Relaxed crystal structures

CaP3 (P-1), relaxed in r2SCAN:
{"group": "P-1", "cell": {"a": 5.59, "b": 5.658, "c": 5.684, "alpha": 69.71, "beta": 79.84, "gamma": 75.11}, "sites": [["Ca", "2i", 0.1771, 0.1405, 0.1449], ["P", "2i", 0.099, 0.2999, 0.5967], ["P", "2i", 0.3731, 0.675, 0.893], ["P", "2i", 0.4933, 0.3037, 0.4994]]}

CaNi2P4 (I4/mmm), relaxed in r2SCAN:
{"group": "I4/mmm", "cell": {"a": 6.628, "c": 5.206}, "sites": [["Ca", "2a", 0, 0, 0], ["Ni", "4d", 0, 0.5, 0.25], ["P", "8j", 0.2655, 0.5, 0]]}

CaY5P4 (P-3m1), relaxed in r2SCAN:
{"group": "P-3m1", "cell": {"a": 3.999, "c": 19.259}, "sites": [["Ca", "1a", 0, 0, 0], ["Y", "2d", "1/3", "2/3", 0.1668], ["Y", "2d", "2/3", "1/3", 0.3333], ["Y", "1b", 0, 0, 0.5], ["P", "2c", 0, 0, 0.2433], ["P", "2d", "1/3", "2/3", 0.4148]]}

CaY5P4 (P-3m1), relaxed in PBEsol:
{"group": "P-3m1", "cell": {"a": 3.949, "c": 18.93}, "sites": [["Ca", "1a", 0, 0, 0], ["Y", "2d", "1/3", "2/3", 0.1664], ["Y", "2d", "2/3", "1/3", 0.3331], ["Y", "1b", 0, 0, 0.5], ["P", "2c", 0, 0, 0.2431], ["P", "2d", "1/3", "2/3", 0.4147]]}

Ca3Y5P4 (R-3m), relaxed in r2SCAN:
{"group": "R-3m", "cell": {"a": 3.995, "c": 76.987}, "sites": [["Ca", "3a", 0, 0, 0], ["Ca", "6c", 0, 0, 0.3756], ["Y", "6c", 0, 0, 0.2501], ["Y", "6c", 0, 0, 0.125], ["Y", "3b", 0, 0, 0.5], ["P", "6c", 0, 0, 0.4357], ["P", "6c", 0, 0, 0.188]]}

Ca3Th5P4 (R-3m), relaxed in r2SCAN:
{"group": "R-3m", "cell": {"a": 4.059, "c": 79.49}, "sites": [["Ca", "3a", 0, 0, 0], ["Ca", "6c", 0, 0, 0.3735], ["Th", "6c", 0, 0, 0.253], ["Th", "6c", 0, 0, 0.1226], ["Th", "3b", 0, 0, 0.5], ["P", "6c", 0, 0, 0.4343], ["P", "6c", 0, 0, 0.1886]]}

Ca3Y5P4 (R3m), relaxed in r2SCAN:
{"group": "R3m", "cell": {"a": 3.996, "c": 77.141}, "sites": [["Ca", "3a", 0, 0, 0], ["Ca", "3a", 0, 0, 0.3755], ["Ca", "3a", 0, 0, 0.6214], ["Y", "3a", 0, 0, 0.7497], ["Y", "3a", 0, 0, 0.1228], ["Y", "3a", 0, 0, 0.4967], ["Y", "3a", 0, 0, 0.8718], ["Y", "3a", 0, 0, 0.2472], ["P", "3a", 0, 0, 0.4361], ["P", "3a", 0, 0, 0.1826], ["P", "3a", 0, 0, 0.5589], ["P", "3a", 0, 0, 0.9349]]}

Ca3Y5P4 (P4/mmm), relaxed in r2SCAN:
{"group": "P4/mmm", "cell": {"a": 3.977, "c": 22.364}, "sites": [["Ca", "1a", 0, 0, 0], ["Ca", "2h", 0.5, 0.5, 0.1243], ["Y", "2g", 0, 0, 0.2547], ["Y", "2h", 0.5, 0.5, 0.3758], ["Y", "1b", 0, 0, 0.5], ["P", "2h", 0.5, 0.5, 0.2495], ["P", "2g", 0, 0, 0.3788]]}
